Relaxed structures: P63/mmc ScAl3C3(0001) on P42/mnm TiO2(110)

4 cells of ScAl3C3(0001) on 2 of TiO2(110), with [01-10] along [001]; the film is strained by +2.2% and −2.9% in the plane and +0.3% along its normal. The learned potential PET-MAD placed the film on the substrate, for up to three pairs of terminations. DFT then relaxed up to 6 Å on each side of the interface, with the rest of the substrate held and the rest of the film rigid, and the same atoms of each slab alone.

The interface (36 Al, 36 C, 48 O, 12 Sc and 24 Ti atoms), relaxed in r2SCAN+rVV10:
156
Lattice="5.9148 0 0 0 6.4877 0 0 0 57.6" pbc="T T F"
O 0.01 6.484 6.572
O 2.968 6.484 6.572
Ti 1.497 0.003 7.634
Ti 4.454 0.003 7.634
O 1.484 2.026 7.7
O 4.441 2.026 7.7
O 1.485 4.46 7.706
O 4.442 4.46 7.706
Ti 0.004 3.245 8.028
Ti 2.961 3.245 8.028
O 0 0.003 9.111
O 2.958 0.003 9.111
O 0 3.242 9.825
O 2.957 3.242 9.825
Ti 0.012 6.487 10.963
Ti 2.969 6.487 10.963
O 1.478 1.298 11.072
O 4.436 1.298 11.072
O 1.478 5.187 11.071
O 4.435 5.187 11.071
Ti 1.478 3.243 11.183
Ti 4.436 3.243 11.183
O 0 3.244 12.359
O 2.957 3.244 12.359
O 0 0 13.063
O 2.957 0 13.063
Ti 1.479 0 14.333
Ti 4.436 0 14.333
O 1.479 1.974 14.333
O 4.436 1.974 14.333
Ti 0 3.244 14.333
Ti 2.957 3.244 14.333
O 1.479 4.514 14.333
O 4.436 4.514 14.333
O 0 0 15.603
O 2.957 0 15.603
O 0 3.244 16.307
O 2.957 3.244 16.307
Ti 0 0 17.577
Ti 2.957 0 17.577
O 1.479 1.27 17.577
O 4.436 1.27 17.577
Ti 1.479 3.244 17.577
Ti 4.436 3.244 17.577
O 1.479 5.218 17.577
O 4.436 5.218 17.577
O 0 3.244 18.847
O 2.957 3.244 18.847
O 0 0 19.551
O 2.957 0 19.551
Ti 4.432 0 20.749
Ti 1.482 0 20.757
O 4.434 1.955 20.826
Ti 2.966 3.245 20.819
Ti 5.902 3.242 20.817
O 4.434 4.533 20.826
O 1.477 1.959 20.86
O 1.477 4.529 20.86
O 5.911 0 22.123
O 2.946 0 22.158
O 3.011 3.243 22.82
O 5.857 3.244 22.824
Ti 1.47 3.243 23.872
Ti 5.845 6.487 23.907
Ti 2.979 6.487 23.966
O 4.427 1.251 24.278
O 4.427 5.235 24.279
O 1.442 1.236 24.35
Ti 4.416 3.243 24.381
O 1.442 5.25 24.35
O 2.843 3.243 25.337
O 0.132 3.243 25.379
Sc 1.37 1.743 26.55
Sc 1.37 4.741 26.55
C 2.383 6.486 27.553
C 5.481 1.599 27.992
C 2.326 3.242 28.006
C 5.481 4.885 27.993
Al 3.536 1.578 28.309
Al 3.536 4.905 28.309
Al 0.521 6.486 28.525
Al 0.391 3.242 28.597
Al 2.424 3.241 30.229
Al 5.37 1.604 30.352
Al 5.37 4.879 30.352
C 3.447 1.615 30.48
C 3.447 4.869 30.48
C 0.526 6.485 30.549
C 0.486 3.242 30.575
Al 2.447 6.486 30.564
Al 3.449 1.619 32.523
Al 0.491 3.241 32.523
Al 3.449 4.863 32.523
Al 0.491 6.485 32.523
C 5.404 1.62 33.236
C 2.447 3.242 33.236
C 5.404 4.864 33.236
C 2.447 6.486 33.236
Sc 1.491 1.62 34.696
Sc 4.449 3.242 34.696
Sc 1.491 4.864 34.696
Sc 4.449 6.486 34.696
C 3.494 1.62 36.156
C 0.537 3.242 36.156
C 3.494 4.864 36.156
C 0.537 6.485 36.156
Al 5.45 1.619 36.868
Al 2.493 3.241 36.868
Al 5.45 4.863 36.868
Al 2.493 6.485 36.868
Al 3.507 1.619 38.88
C 5.437 1.619 38.881
Al 0.55 3.24 38.88
C 2.479 3.241 38.881
Al 3.507 4.862 38.88
C 5.437 4.863 38.881
Al 0.55 6.484 38.88
C 2.479 6.485 38.881
Al 5.449 1.619 40.893
Al 2.492 3.241 40.893
Al 5.449 4.863 40.893
Al 2.492 6.485 40.893
C 3.493 1.619 41.606
C 0.536 3.24 41.606
C 3.493 4.862 41.606
C 0.536 6.484 41.606
Sc 1.493 1.62 43.067
Sc 4.45 3.242 43.067
Sc 1.493 4.864 43.067
Sc 4.45 6.486 43.067
C 5.404 1.62 44.527
C 2.447 3.241 44.527
C 5.404 4.864 44.527
C 2.447 6.485 44.527
Al 3.449 1.621 45.24
Al 0.491 3.243 45.24
Al 3.449 4.865 45.24
Al 0.491 6.487 45.24
C 3.465 1.618 47.208
Al 2.423 3.241 47.225
C 3.465 4.862 47.208
Al 2.423 6.484 47.225
Al 5.4 1.617 47.341
C 0.501 3.239 47.308
Al 5.4 4.861 47.341
C 0.501 6.483 47.308
Al 3.325 1.62 49.164
Al 3.325 4.864 49.164
Al 0.619 3.238 49.439
Al 0.619 6.482 49.439
C 2.549 3.243 49.87
C 2.549 6.486 49.87
C 5.295 1.619 49.994
C 5.295 4.863 49.994
Sc 4.288 0 51.066
Sc 4.288 3.244 51.066

The strained slab of P63/mmc ScAl3C3(0001) alone (36 Al, 36 C and 12 Sc atoms), relaxed in r2SCAN+rVV10:
84
Lattice="5.9148 0 0 0 6.4877 0 0 0 38.4" pbc="T T F"
Sc 1.385 4.864 6.987
Sc 1.254 1.62 7.088
C 2.33 3.241 8.065
C 5.468 4.864 8.059
C 2.33 6.487 8.064
C 5.469 1.62 8.383
Al 3.519 1.62 8.69
Al 3.574 4.864 8.674
Al 0.348 3.313 8.93
Al 0.348 6.415 8.93
Al 5.364 1.62 10.723
C 3.424 1.62 10.81
Al 2.41 3.243 10.817
C 3.442 4.864 10.792
Al 2.41 6.486 10.817
C 0.479 3.257 10.902
C 0.479 6.471 10.902
Al 5.355 4.864 11.01
Al 3.424 1.62 12.872
Al 0.466 3.242 12.872
Al 3.424 4.864 12.872
Al 0.466 6.486 12.872
C 5.38 1.621 13.585
C 2.422 3.243 13.585
C 5.38 4.865 13.585
C 2.422 6.487 13.585
Sc 1.466 1.621 15.045
Sc 4.424 3.243 15.045
Sc 1.466 4.865 15.045
Sc 4.424 6.487 15.045
C 3.47 1.621 16.504
C 0.512 3.243 16.504
C 3.47 4.864 16.504
C 0.512 6.486 16.504
Al 5.425 1.62 17.217
Al 2.468 3.242 17.217
Al 5.425 4.864 17.217
Al 2.468 6.486 17.217
Al 3.483 1.619 19.229
C 5.412 1.62 19.23
Al 0.525 3.241 19.229
C 2.454 3.242 19.23
Al 3.483 4.863 19.229
C 5.412 4.864 19.23
Al 0.525 6.485 19.229
C 2.454 6.486 19.23
Al 5.425 1.62 21.242
Al 2.467 3.242 21.242
Al 5.425 4.864 21.242
Al 2.467 6.486 21.242
C 3.469 1.619 21.955
C 0.511 3.241 21.955
C 3.469 4.863 21.955
C 0.511 6.485 21.955
Sc 1.468 1.621 23.416
Sc 4.425 3.243 23.416
Sc 1.468 4.865 23.416
Sc 4.425 6.487 23.416
C 5.379 1.621 24.876
C 2.422 3.242 24.876
C 5.379 4.864 24.876
C 2.422 6.486 24.876
Al 0.466 0 25.589
Al 3.424 1.622 25.589
Al 0.466 3.244 25.589
Al 3.424 4.865 25.589
C 3.44 1.619 27.556
Al 2.398 3.241 27.574
C 3.44 4.863 27.556
Al 2.398 6.485 27.574
Al 5.375 1.618 27.689
C 0.476 3.24 27.657
Al 5.375 4.862 27.689
C 0.476 6.484 27.657
Al 3.3 1.621 29.513
Al 3.3 4.865 29.513
Al 0.595 3.239 29.788
Al 0.595 6.483 29.788
C 2.524 0 30.219
C 2.524 3.244 30.219
C 5.27 1.62 30.343
C 5.27 4.864 30.343
Sc 4.263 0.001 31.415
Sc 4.263 3.245 31.415
